Relaxed structures from a DFT study of one K atom on free-standing monolayer 1T-PtS2 with two S vacancies, one in each face and as close as they can be

They can include metastable forms and reference structures, such as a clean host or a free molecule. Learned potentials proposed many of the starting structures, and made any amorphous part.

A slab (KPt16S30, net moment 1 μB), relaxed in r2SCAN+rVV10:
47
Lattice="14.0943 0 0 -7.0471 12.206 0 0 0 16" pbc="T T F"
S 0.848 2.478 5.937
S -4.479 11.704 5.938
S 11.45 2.515 6.024
S 4.431 2.56 6.033
S -0.893 5.575 5.976
S 2.654 5.584 6.005
S -2.667 8.648 5.976
S 0.888 8.652 5.973
S 4.447 8.689 6.026
S 7.902 8.663 6.024
S -0.886 11.716 6.006
S 2.7 11.716 6.026
S 7.936 2.54 6.08
S 6.166 5.605 6.08
S 9.685 5.593 6.058
Pt 2.572 1.486 7.14
Pt -0.778 1.397 7.194
Pt 0.868 4.539 7.196
Pt -0.888 7.627 7.209
Pt 2.654 7.641 7.231
Pt -2.684 10.691 7.197
Pt 0.895 10.687 7.232
Pt -6.228 10.837 7.195
Pt 6.147 1.523 7.296
Pt 9.732 1.519 7.306
Pt 11.467 4.548 7.264
Pt 4.391 4.565 7.296
Pt 7.931 4.581 7.317
Pt 6.18 7.672 7.306
Pt 9.67 7.66 7.263
Pt 4.445 10.706 7.304
S 4.31 0.491 8.472
S 7.935 0.493 8.52
S 11.578 0.498 8.485
S -0.842 3.525 8.472
S 2.578 3.49 8.472
S 9.714 3.557 8.548
S -2.634 6.619 8.483
S 0.869 6.603 8.459
S 4.393 6.628 8.52
S 7.936 6.637 8.548
S -4.417 9.717 8.472
S -0.896 9.659 8.459
S 2.623 9.654 8.478
S 6.219 9.781 8.485
S 6.156 3.556 8.558
K 0.82 0.487 10.063
